Relaxed structures from a DFT study of Ir on Ru's site at the coherent twin boundary on (10-11) in Ru (P63/mmc)

They can include metastable forms and reference structures, such as a clean host or a free molecule. Learned potentials proposed many of the starting structures, and made any amorphous part.

A guest at one site (IrRu251), relaxed in r2SCAN:
252
Lattice="0 -9.7272 0 9.465 4.8636 0 0 0 37.0777" pbc="T T T"
Ru 0 -4.647 0.802
Ru 2.704 -4.647 0.802
Ru 5.409 -4.647 0.802
Ru 8.113 -4.647 0.802
Ru 1.352 0.216 0.802
Ru 4.056 0.216 0.802
Ru 6.761 0.216 0.802
Ru 0 -7.266 1.143
Ru 2.704 -7.266 1.143
Ru 1.352 -2.403 1.143
Ru 4.057 -2.403 1.143
Ru 6.76 -2.403 1.144
Ru 5.409 2.461 1.144
Ru 8.113 2.461 1.143
Ru 1.352 -5.772 2.849
Ru 4.057 -5.771 2.85
Ru 6.761 -5.771 2.85
Ru 0 -0.908 2.85
Ru 2.704 -0.908 2.85
Ru 5.408 -0.908 2.85
Ru 8.112 -0.907 2.85
Ru 1.352 -8.393 3.196
Ru 0 -3.53 3.197
Ru 2.704 -3.53 3.197
Ru 5.41 -3.529 3.196
Ru 8.113 -3.53 3.197
Ru 4.056 1.334 3.197
Ru 6.76 1.335 3.196
Ru 2.705 -6.908 4.916
Ru 5.408 -6.908 4.918
Ru 1.352 -2.044 4.917
Ru 4.057 -2.044 4.919
Ru 6.761 -2.044 4.918
Ru 9.464 -2.044 4.916
Ru 8.112 2.82 4.919
Ru 1.352 -4.661 5.237
Ru 4.055 -4.663 5.239
Ru 6.76 -4.661 5.238
Ru 9.463 -4.661 5.236
Ru 2.706 0.203 5.236
Ru 5.41 0.202 5.238
Ru 8.114 0.201 5.239
Ru 1.352 -8.042 6.918
Ru -0.001 -3.17 6.938
Ru 2.705 -3.17 6.938
Ru 5.408 -3.171 6.939
Ru 8.111 -3.173 6.936
Ru 4.058 1.69 6.936
Ru 6.761 1.692 6.939
Ru 2.708 -5.746 7.322
Ru 5.408 -5.749 7.329
Ru 1.352 -0.887 7.328
Ru 4.057 -0.887 7.33
Ru 6.762 -0.886 7.329
Ru 9.462 -0.883 7.322
Ru 8.112 3.976 7.33
Ir 1.352 -6.942 9.217
Ru 4.058 -6.943 9.217
Ru 1.352 -4.312 9.217
Ru 4.059 -4.316 9.217
Ru 6.761 -4.319 9.217
Ru 9.458 -4.332 9.217
Ru 0 -2.078 9.217
Ru 2.705 -2.078 9.217
Ru 5.412 -2.079 9.217
Ru 8.112 -2.079 9.217
Ru 2.711 0.532 9.217
Ru 5.409 0.544 9.217
Ru 8.11 0.548 9.217
Ru 6.757 2.785 9.217
Ru 2.708 -5.746 11.112
Ru 5.408 -5.749 11.104
Ru 1.352 -0.887 11.106
Ru 4.057 -0.887 11.103
Ru 6.762 -0.886 11.104
Ru 9.462 -0.883 11.112
Ru 8.112 3.976 11.103
Ru 1.352 -8.042 11.516
Ru -0.001 -3.17 11.496
Ru 2.705 -3.17 11.496
Ru 5.408 -3.171 11.495
Ru 8.111 -3.173 11.498
Ru 4.058 1.69 11.498
Ru 6.761 1.692 11.495
Ru 1.352 -4.661 13.196
Ru 4.055 -4.663 13.195
Ru 6.76 -4.661 13.195
Ru 9.463 -4.661 13.198
Ru 2.706 0.203 13.198
Ru 5.41 0.202 13.195
Ru 8.114 0.201 13.195
Ru 2.705 -6.908 13.517
Ru 5.408 -6.908 13.516
Ru 1.352 -2.044 13.516
Ru 4.057 -2.044 13.515
Ru 6.761 -2.044 13.516
Ru 9.464 -2.044 13.517
Ru 8.112 2.82 13.515
Ru 1.352 -8.393 15.237
Ru 0 -3.53 15.237
Ru 2.704 -3.53 15.237
Ru 5.41 -3.529 15.238
Ru 8.113 -3.53 15.237
Ru 4.056 1.334 15.237
Ru 6.76 1.335 15.238
Ru 1.352 -5.772 15.584
Ru 4.057 -5.771 15.583
Ru 6.761 -5.771 15.583
Ru 0 -0.908 15.583
Ru 2.704 -0.908 15.583
Ru 5.408 -0.908 15.583
Ru 8.112 -0.907 15.583
Ru 0 -7.266 17.29
Ru 2.704 -7.266 17.29
Ru 1.352 -2.403 17.29
Ru 4.057 -2.403 17.29
Ru 6.76 -2.403 17.29
Ru 5.409 2.461 17.29
Ru 8.113 2.461 17.29
Ru 0 -4.647 17.631
Ru 2.704 -4.647 17.631
Ru 5.409 -4.647 17.632
Ru 8.113 -4.647 17.631
Ru 1.352 0.216 17.631
Ru 4.056 0.216 17.631
Ru 6.761 0.216 17.632
Ru 1.352 -6.137 19.344
Ru 4.056 -6.137 19.345
Ru 6.761 -6.137 19.345
Ru 0 -1.274 19.345
Ru 2.704 -1.274 19.345
Ru 5.409 -1.274 19.345
Ru 8.113 -1.274 19.345
Ru 0 -8.382 19.685
Ru 1.352 -3.518 19.685
Ru 4.057 -3.518 19.686
Ru 6.761 -3.518 19.685
Ru 2.704 1.345 19.685
Ru 5.409 1.345 19.685
Ru 8.113 1.345 19.686
Ru 0 -5.013 21.392
Ru 2.704 -5.013 21.392
Ru 5.409 -5.013 21.392
Ru 8.113 -5.013 21.392
Ru 1.352 -0.15 21.392
Ru 4.056 -0.149 21.392
Ru 6.761 -0.15 21.392
Ru 1.352 -7.255 21.739
Ru 4.056 -7.255 21.739
Ru 0 -2.392 21.739
Ru 2.704 -2.392 21.739
Ru 5.409 -2.392 21.739
Ru 8.113 -2.392 21.739
Ru 6.761 2.472 21.739
Ru 0 -8.741 23.46
Ru 1.352 -3.878 23.459
Ru 4.056 -3.877 23.459
Ru 6.761 -3.877 23.459
Ru 2.704 0.986 23.46
Ru 5.409 0.986 23.459
Ru 8.113 0.986 23.459
Ru 0 -6.124 23.78
Ru 2.704 -6.124 23.78
Ru 5.409 -6.124 23.78
Ru 1.352 -1.26 23.78
Ru 4.056 -1.26 23.78
Ru 6.761 -1.26 23.78
Ru 8.113 3.603 23.78
Ru 1.352 -7.614 25.479
Ru 4.056 -7.614 25.479
Ru 0 -2.75 25.479
Ru 2.704 -2.75 25.479
Ru 5.409 -2.75 25.479
Ru 8.113 -2.75 25.479
Ru 6.761 2.113 25.479
Ru 1.352 -5.036 25.869
Ru 4.056 -5.036 25.869
Ru 6.761 -5.036 25.869
Ru 0 -0.172 25.869
Ru 2.704 -0.172 25.869
Ru 5.409 -0.172 25.869
Ru 8.113 -0.172 25.869
Ru 1.352 -8.705 27.756
Ru 0 -6.465 27.756
Ru 2.704 -6.465 27.756
Ru 5.408 -6.465 27.756
Ru 0 -3.842 27.756
Ru 2.704 -3.842 27.756
Ru 5.409 -3.842 27.756
Ru 8.113 -3.842 27.756
Ru 1.352 -1.602 27.756
Ru 4.056 -1.602 27.756
Ru 6.761 -1.602 27.756
Ru 4.056 1.022 27.756
Ru 6.761 1.022 27.756
Ru 8.113 3.262 27.756
Ru 1.352 -5.036 29.642
Ru 4.056 -5.036 29.642
Ru 6.761 -5.036 29.642
Ru 0 -0.172 29.642
Ru 2.704 -0.172 29.642
Ru 5.409 -0.172 29.642
Ru 8.113 -0.172 29.642
Ru 1.352 -7.614 30.032
Ru 4.056 -7.614 30.032
Ru 0 -2.75 30.032
Ru 2.704 -2.75 30.032
Ru 5.409 -2.75 30.032
Ru 8.113 -2.75 30.032
Ru 6.761 2.113 30.032
Ru 0 -6.124 31.731
Ru 2.704 -6.124 31.731
Ru 5.409 -6.124 31.731
Ru 1.352 -1.26 31.731
Ru 4.056 -1.26 31.731
Ru 6.761 -1.26 31.731
Ru 8.113 3.603 31.731
Ru 0 -8.741 32.052
Ru 1.352 -3.878 32.052
Ru 4.056 -3.877 32.052
Ru 6.761 -3.877 32.052
Ru 2.704 0.986 32.052
Ru 5.409 0.986 32.052
Ru 8.113 0.986 32.052
Ru 1.352 -7.255 33.772
Ru 4.056 -7.255 33.772
Ru 0 -2.392 33.772
Ru 2.704 -2.392 33.772
Ru 5.409 -2.392 33.772
Ru 8.113 -2.392 33.772
Ru 6.761 2.472 33.772
Ru 0 -5.013 34.119
Ru 2.704 -5.013 34.119
Ru 5.409 -5.013 34.119
Ru 8.113 -5.013 34.119
Ru 1.352 -0.15 34.119
Ru 4.056 -0.149 34.119
Ru 6.761 -0.15 34.119
Ru 0 -8.382 35.826
Ru 1.352 -3.518 35.826
Ru 4.057 -3.518 35.826
Ru 6.761 -3.518 35.826
Ru 2.704 1.345 35.826
Ru 5.409 1.345 35.826
Ru 8.113 1.345 35.826
Ru 1.352 -6.137 36.167
Ru 4.056 -6.137 36.167
Ru 6.761 -6.137 36.167
Ru 0 -1.274 36.166
Ru 2.704 -1.274 36.166
Ru 5.409 -1.274 36.167
Ru 8.113 -1.274 36.167

A guest at one site (IrRu251), relaxed in r2SCAN:
252
Lattice="0 -9.7272 0 9.465 4.8636 0 0 0 37.0777" pbc="T T T"
Ru 0 -4.647 0.803
Ru 2.704 -4.648 0.804
Ru 5.408 -4.647 0.803
Ru 8.113 -4.647 0.803
Ru 1.352 0.216 0.803
Ru 4.056 0.216 0.803
Ru 6.761 0.216 0.803
Ru 0 -7.266 1.144
Ru 2.704 -7.266 1.144
Ru 1.352 -2.403 1.144
Ru 4.056 -2.403 1.144
Ru 6.761 -2.403 1.144
Ru 5.409 2.461 1.144
Ru 8.113 2.461 1.144
Ru 1.352 -5.772 2.851
Ru 4.057 -5.772 2.851
Ru 6.761 -5.771 2.85
Ru 0 -0.908 2.852
Ru 2.704 -0.908 2.851
Ru 5.409 -0.908 2.852
Ru 8.113 -0.908 2.85
Ru 1.352 -8.394 3.198
Ru 0 -3.53 3.198
Ru 2.704 -3.529 3.198
Ru 5.408 -3.53 3.198
Ru 8.113 -3.529 3.198
Ru 4.056 1.333 3.198
Ru 6.76 1.335 3.198
Ru 0.002 -6.909 4.922
Ru 2.704 -6.907 4.919
Ru 5.407 -6.909 4.922
Ru 1.351 -2.043 4.919
Ru 4.058 -2.043 4.919
Ru 6.761 -2.043 4.919
Ru 8.112 2.82 4.919
Ru -0.001 -9.525 5.239
Ru 1.352 -4.661 5.238
Ru 4.057 -4.661 5.238
Ru 6.76 -4.661 5.239
Ru 2.704 0.201 5.236
Ru 5.409 0.202 5.239
Ru 8.113 0.202 5.239
Ru 1.35 -8.034 6.937
Ru -0.001 -3.171 6.938
Ru 2.704 -3.175 6.938
Ru 5.409 -3.171 6.938
Ru 8.113 -3.172 6.94
Ru 4.058 1.693 6.937
Ru 6.761 1.692 6.94
Ru -0.001 -5.748 7.33
Ru 2.704 -5.747 7.328
Ru 5.409 -5.748 7.33
Ru 1.35 -0.892 7.326
Ru 4.058 -0.892 7.326
Ru 6.761 -0.887 7.329
Ru 8.112 3.977 7.329
Ru 1.347 -6.933 9.217
Ru 4.061 -6.933 9.217
Ru 1.354 -4.321 9.217
Ru 4.054 -4.321 9.217
Ru 6.765 -4.318 9.217
Ru 9.456 -4.318 9.217
Ru 2.704 -2.085 9.217
Ru 5.412 -2.082 9.217
Ru 8.112 -2.077 9.217
Ir 2.704 0.545 9.217
Ru 5.418 0.546 9.217
Ru 8.108 0.545 9.217
Ru 6.762 2.786 9.217
Ru 9.462 2.782 9.217
Ru -0.001 -5.748 11.104
Ru 2.704 -5.747 11.106
Ru 5.409 -5.748 11.104
Ru 1.35 -0.892 11.108
Ru 4.058 -0.892 11.108
Ru 6.761 -0.887 11.104
Ru 8.112 3.977 11.104
Ru 1.35 -8.034 11.497
Ru -0.001 -3.171 11.496
Ru 2.704 -3.175 11.496
Ru 5.409 -3.171 11.496
Ru 8.113 -3.172 11.494
Ru 4.058 1.693 11.497
Ru 6.761 1.692 11.494
Ru -0.001 -9.525 13.195
Ru 1.352 -4.661 13.195
Ru 4.057 -4.661 13.195
Ru 6.76 -4.661 13.195
Ru 2.704 0.201 13.197
Ru 5.409 0.202 13.195
Ru 8.113 0.202 13.195
Ru 0.002 -6.909 13.512
Ru 2.704 -6.907 13.515
Ru 5.407 -6.909 13.512
Ru 1.351 -2.043 13.514
Ru 4.058 -2.043 13.514
Ru 6.761 -2.043 13.515
Ru 8.112 2.82 13.515
Ru 1.352 -8.394 15.236
Ru 0 -3.53 15.236
Ru 2.704 -3.529 15.235
Ru 5.408 -3.53 15.236
Ru 8.113 -3.529 15.235
Ru 4.056 1.333 15.236
Ru 6.76 1.335 15.235
Ru 1.352 -5.772 15.582
Ru 4.057 -5.772 15.582
Ru 6.761 -5.771 15.583
Ru 0 -0.908 15.582
Ru 2.704 -0.908 15.582
Ru 5.409 -0.908 15.582
Ru 8.113 -0.908 15.583
Ru 0 -7.266 17.289
Ru 2.704 -7.266 17.289
Ru 1.352 -2.403 17.289
Ru 4.056 -2.403 17.289
Ru 6.761 -2.403 17.289
Ru 5.409 2.461 17.289
Ru 8.113 2.461 17.289
Ru 0 -4.647 17.63
Ru 2.704 -4.648 17.63
Ru 5.408 -4.647 17.63
Ru 8.113 -4.647 17.63
Ru 1.352 0.216 17.63
Ru 4.056 0.216 17.63
Ru 6.761 0.216 17.63
Ru 1.352 -6.137 19.344
Ru 4.056 -6.137 19.344
Ru 6.761 -6.138 19.344
Ru 0 -1.274 19.344
Ru 2.704 -1.274 19.344
Ru 5.409 -1.274 19.344
Ru 8.113 -1.274 19.344
Ru 0 -8.382 19.685
Ru 1.352 -3.518 19.685
Ru 4.056 -3.518 19.685
Ru 6.761 -3.519 19.685
Ru 2.704 1.345 19.684
Ru 5.408 1.345 19.685
Ru 8.113 1.345 19.685
Ru 0 -5.013 21.392
Ru 2.704 -5.013 21.392
Ru 5.409 -5.013 21.392
Ru 8.113 -5.013 21.392
Ru 1.352 -0.15 21.392
Ru 4.056 -0.15 21.392
Ru 6.761 -0.15 21.392
Ru 1.352 -7.255 21.738
Ru 4.056 -7.255 21.738
Ru 0 -2.392 21.738
Ru 2.704 -2.392 21.738
Ru 5.409 -2.392 21.738
Ru 8.113 -2.392 21.738
Ru 6.761 2.472 21.738
Ru 0 -8.741 23.459
Ru 1.352 -3.878 23.459
Ru 4.056 -3.878 23.459
Ru 6.761 -3.878 23.459
Ru 2.704 0.986 23.459
Ru 5.409 0.986 23.459
Ru 8.113 0.986 23.459
Ru 0 -6.124 23.78
Ru 2.704 -6.124 23.779
Ru 5.409 -6.124 23.78
Ru 1.352 -1.26 23.78
Ru 4.056 -1.26 23.78
Ru 6.761 -1.26 23.78
Ru 8.113 3.603 23.78
Ru 1.352 -7.614 25.479
Ru 4.056 -7.614 25.479
Ru 0 -2.75 25.479
Ru 2.704 -2.75 25.479
Ru 5.409 -2.75 25.479
Ru 8.113 -2.75 25.479
Ru 6.761 2.113 25.479
Ru 1.352 -5.036 25.869
Ru 4.056 -5.036 25.869
Ru 6.761 -5.036 25.869
Ru 0 -0.172 25.869
Ru 2.704 -0.172 25.869
Ru 5.409 -0.172 25.869
Ru 8.113 -0.172 25.869
Ru 1.352 -8.705 27.756
Ru 0 -6.465 27.756
Ru 2.704 -6.465 27.756
Ru 5.409 -6.465 27.756
Ru 0 -3.842 27.756
Ru 2.704 -3.842 27.756
Ru 5.409 -3.842 27.756
Ru 8.113 -3.842 27.756
Ru 1.352 -1.602 27.756
Ru 4.056 -1.602 27.756
Ru 6.761 -1.602 27.756
Ru 4.056 1.022 27.756
Ru 6.761 1.022 27.756
Ru 8.113 3.262 27.756
Ru 1.352 -5.036 29.642
Ru 4.056 -5.036 29.642
Ru 6.761 -5.036 29.642
Ru 0 -0.172 29.642
Ru 2.704 -0.172 29.642
Ru 5.409 -0.172 29.642
Ru 8.113 -0.172 29.642
Ru 1.352 -7.614 30.032
Ru 4.056 -7.614 30.032
Ru 0 -2.75 30.032
Ru 2.704 -2.75 30.032
Ru 5.409 -2.75 30.032
Ru 8.113 -2.75 30.032
Ru 6.761 2.113 30.032
Ru 0 -6.124 31.732
Ru 2.704 -6.124 31.732
Ru 5.409 -6.124 31.732
Ru 1.352 -1.26 31.732
Ru 4.056 -1.26 31.732
Ru 6.761 -1.26 31.732
Ru 8.113 3.603 31.732
Ru 0 -8.741 32.052
Ru 1.352 -3.878 32.052
Ru 4.056 -3.878 32.052
Ru 6.761 -3.878 32.052
Ru 2.704 0.986 32.052
Ru 5.409 0.986 32.052
Ru 8.113 0.986 32.052
Ru 1.352 -7.255 33.773
Ru 4.056 -7.255 33.773
Ru 0 -2.392 33.773
Ru 2.704 -2.392 33.773
Ru 5.409 -2.392 33.773
Ru 8.113 -2.392 33.773
Ru 6.761 2.472 33.773
Ru 0 -5.013 34.12
Ru 2.704 -5.013 34.12
Ru 5.409 -5.013 34.12
Ru 8.113 -5.013 34.119
Ru 1.352 -0.15 34.119
Ru 4.056 -0.15 34.119
Ru 6.761 -0.15 34.119
Ru 0 -8.382 35.827
Ru 1.352 -3.518 35.827
Ru 4.056 -3.518 35.827
Ru 6.761 -3.519 35.827
Ru 2.704 1.345 35.827
Ru 5.408 1.345 35.827
Ru 8.113 1.345 35.827
Ru 1.352 -6.137 36.167
Ru 4.056 -6.137 36.167
Ru 6.761 -6.138 36.167
Ru 0 -1.274 36.167
Ru 2.704 -1.274 36.168
Ru 5.409 -1.274 36.167
Ru 8.113 -1.274 36.167

A guest at one site (IrRu251), relaxed in r2SCAN:
252
Lattice="0 -9.7272 0 9.465 4.8636 0 0 0 37.0777" pbc="T T T"
Ru 0 -4.647 0.803
Ru 2.704 -4.647 0.803
Ru 5.409 -4.647 0.803
Ru 8.113 -4.647 0.803
Ru 1.352 0.216 0.803
Ru 4.056 0.216 0.803
Ru 6.761 0.217 0.803
Ru 0 -7.266 1.144
Ru 2.704 -7.265 1.144
Ru 1.352 -2.403 1.144
Ru 4.056 -2.403 1.144
Ru 6.761 -2.402 1.143
Ru 5.409 2.461 1.144
Ru 8.112 2.462 1.143
Ru 2.704 -0.907 2.85
Ru 1.352 -5.772 2.85
Ru 4.057 -5.772 2.85
Ru 6.761 -5.771 2.851
Ru -0.001 -0.908 2.851
Ru 5.409 -0.908 2.851
Ru 8.113 -0.908 2.851
Ru 1.352 -8.392 3.197
Ru 0.001 -3.53 3.199
Ru 2.704 -3.529 3.198
Ru 5.408 -3.53 3.199
Ru 8.112 -3.529 3.198
Ru 4.056 1.335 3.197
Ru 6.761 1.335 3.198
Ru 2.704 -6.911 4.912
Ru 5.411 -6.908 4.917
Ru 1.351 -2.042 4.919
Ru 4.058 -2.042 4.919
Ru 6.761 -2.043 4.919
Ru 9.463 -2.045 4.917
Ru 8.113 2.821 4.919
Ru 1.35 -4.658 5.234
Ru 4.058 -4.658 5.234
Ru 6.761 -4.66 5.239
Ru 9.464 -4.661 5.241
Ru 2.704 0.201 5.237
Ru 5.41 0.203 5.241
Ru 8.113 0.203 5.239
Ru 1.35 -8.041 6.937
Ru 2.704 -3.153 6.934
Ru 5.41 -3.167 6.939
Ru 8.112 -3.17 6.939
Ru 4.058 1.686 6.937
Ru 6.762 1.693 6.939
Ru 9.463 1.697 6.939
Ir 2.704 -5.743 7.329
Ru 5.414 -5.748 7.332
Ru 1.352 -0.883 7.33
Ru 4.056 -0.883 7.33
Ru 6.764 -0.885 7.331
Ru 9.459 -0.885 7.332
Ru 8.11 3.979 7.331
Ru -0.001 -9.183 9.219
Ru 1.348 -6.946 9.222
Ru 4.06 -6.946 9.222
Ru 1.346 -4.316 9.227
Ru 4.062 -4.316 9.227
Ru 6.761 -4.318 9.218
Ru -0.001 -2.078 9.218
Ru 2.704 -2.078 9.218
Ru 5.409 -2.078 9.218
Ru 8.113 -2.079 9.218
Ru 2.704 0.541 9.222
Ru 5.409 0.544 9.219
Ru 8.113 0.545 9.218
Ru 6.761 2.785 9.218
Ru 0 -5.75 11.106
Ru 2.704 -5.75 11.108
Ru 5.408 -5.75 11.106
Ru 1.351 -0.886 11.104
Ru 4.057 -0.886 11.104
Ru 6.76 -0.886 11.104
Ru 8.114 3.978 11.104
Ru 1.351 -8.036 11.496
Ru 0.001 -3.173 11.492
Ru 2.704 -3.172 11.495
Ru 5.407 -3.173 11.492
Ru 8.113 -3.171 11.495
Ru 4.058 1.691 11.496
Ru 6.761 1.692 11.495
Ru 0 -9.525 13.195
Ru 1.352 -4.662 13.195
Ru 4.057 -4.662 13.195
Ru 6.76 -4.661 13.194
Ru 2.704 0.202 13.195
Ru 5.409 0.202 13.195
Ru 8.113 0.203 13.194
Ru 0 -6.908 13.515
Ru 2.704 -6.908 13.515
Ru 5.409 -6.908 13.515
Ru 1.352 -2.045 13.514
Ru 4.057 -2.045 13.514
Ru 6.761 -2.043 13.515
Ru 8.112 2.82 13.515
Ru 1.352 -8.394 15.236
Ru 0 -3.53 15.235
Ru 2.704 -3.53 15.236
Ru 5.409 -3.53 15.235
Ru 8.113 -3.53 15.236
Ru 4.056 1.334 15.236
Ru 6.76 1.334 15.236
Ru 1.352 -5.772 15.582
Ru 4.056 -5.772 15.582
Ru 6.761 -5.772 15.582
Ru 0 -0.909 15.582
Ru 2.704 -0.909 15.582
Ru 5.408 -0.909 15.582
Ru 8.113 -0.908 15.582
Ru 0 -7.267 17.289
Ru 2.704 -7.267 17.289
Ru 1.352 -2.403 17.289
Ru 4.056 -2.403 17.289
Ru 6.761 -2.403 17.289
Ru 5.409 2.46 17.289
Ru 8.113 2.46 17.289
Ru 0 -4.648 17.63
Ru 2.704 -4.648 17.63
Ru 5.409 -4.648 17.63
Ru 8.113 -4.648 17.63
Ru 1.352 0.216 17.63
Ru 4.056 0.216 17.63
Ru 6.761 0.216 17.63
Ru 1.352 -6.138 19.344
Ru 4.056 -6.138 19.344
Ru 6.761 -6.138 19.344
Ru 0 -1.274 19.344
Ru 2.704 -1.274 19.344
Ru 5.409 -1.274 19.344
Ru 8.113 -1.274 19.344
Ru 0 -8.383 19.685
Ru 1.352 -3.519 19.685
Ru 4.056 -3.519 19.685
Ru 6.761 -3.519 19.685
Ru 2.704 1.345 19.684
Ru 5.409 1.345 19.685
Ru 8.113 1.345 19.685
Ru 0 -5.014 21.392
Ru 2.704 -5.014 21.392
Ru 5.409 -5.014 21.392
Ru 8.113 -5.014 21.392
Ru 1.352 -0.15 21.392
Ru 4.056 -0.15 21.392
Ru 6.761 -0.15 21.392
Ru 1.352 -7.256 21.738
Ru 4.056 -7.256 21.738
Ru 0 -2.392 21.738
Ru 2.704 -2.392 21.738
Ru 5.409 -2.392 21.738
Ru 8.113 -2.392 21.738
Ru 6.761 2.471 21.738
Ru 0 -8.742 23.459
Ru 1.352 -3.878 23.459
Ru 4.056 -3.878 23.459
Ru 6.761 -3.878 23.459
Ru 2.704 0.985 23.459
Ru 5.409 0.985 23.459
Ru 8.113 0.985 23.459
Ru 0 -6.124 23.779
Ru 2.704 -6.125 23.779
Ru 5.409 -6.124 23.779
Ru 1.352 -1.261 23.779
Ru 4.056 -1.261 23.779
Ru 6.761 -1.261 23.779
Ru 8.113 3.603 23.779
Ru 1.352 -7.615 25.479
Ru 4.056 -7.615 25.479
Ru 0 -2.751 25.479
Ru 2.704 -2.751 25.479
Ru 5.409 -2.751 25.479
Ru 8.113 -2.751 25.479
Ru 6.761 2.113 25.479
Ru 1.352 -5.036 25.869
Ru 4.056 -5.036 25.869
Ru 6.761 -5.036 25.869
Ru 0 -0.173 25.869
Ru 2.704 -0.173 25.869
Ru 5.409 -0.173 25.869
Ru 8.113 -0.173 25.869
Ru 1.352 -8.706 27.755
Ru 0 -6.466 27.756
Ru 2.704 -6.466 27.755
Ru 5.409 -6.466 27.756
Ru 0 -3.842 27.755
Ru 2.704 -3.842 27.755
Ru 5.409 -3.842 27.755
Ru 8.113 -3.842 27.755
Ru 1.352 -1.602 27.755
Ru 4.056 -1.602 27.755
Ru 6.761 -1.602 27.755
Ru 4.056 1.021 27.755
Ru 6.761 1.021 27.755
Ru 8.113 3.261 27.755
Ru 1.352 -5.036 29.642
Ru 4.056 -5.036 29.642
Ru 6.761 -5.036 29.642
Ru 0 -0.173 29.642
Ru 2.704 -0.173 29.642
Ru 5.409 -0.173 29.642
Ru 8.113 -0.173 29.642
Ru 1.352 -7.614 30.032
Ru 4.056 -7.614 30.032
Ru 0 -2.751 30.032
Ru 2.704 -2.751 30.032
Ru 5.409 -2.751 30.032
Ru 8.113 -2.751 30.032
Ru 6.761 2.113 30.032
Ru 0 -6.124 31.731
Ru 2.704 -6.124 31.731
Ru 5.409 -6.124 31.731
Ru 1.352 -1.261 31.731
Ru 4.056 -1.261 31.731
Ru 6.761 -1.261 31.731
Ru 8.113 3.603 31.731
Ru 0 -8.741 32.052
Ru 1.352 -3.878 32.052
Ru 4.056 -3.878 32.052
Ru 6.761 -3.878 32.052
Ru 2.704 0.986 32.052
Ru 5.409 0.986 32.052
Ru 8.113 0.986 32.052
Ru 1.352 -7.255 33.773
Ru 4.056 -7.255 33.773
Ru 0 -2.392 33.773
Ru 2.704 -2.392 33.773
Ru 5.409 -2.392 33.773
Ru 8.113 -2.392 33.773
Ru 6.761 2.472 33.773
Ru 0 -5.013 34.119
Ru 2.704 -5.013 34.119
Ru 5.409 -5.013 34.119
Ru 8.113 -5.013 34.119
Ru 1.352 -0.15 34.119
Ru 4.056 -0.15 34.119
Ru 6.761 -0.15 34.119
Ru 0 -8.382 35.826
Ru 1.352 -3.518 35.826
Ru 4.057 -3.518 35.826
Ru 6.761 -3.518 35.826
Ru 2.704 1.345 35.826
Ru 5.409 1.345 35.826
Ru 8.113 1.345 35.826
Ru 1.352 -6.137 36.167
Ru 4.056 -6.137 36.167
Ru 6.761 -6.137 36.167
Ru 0 -1.274 36.167
Ru 2.704 -1.274 36.167
Ru 5.409 -1.274 36.167
Ru 8.113 -1.274 36.167
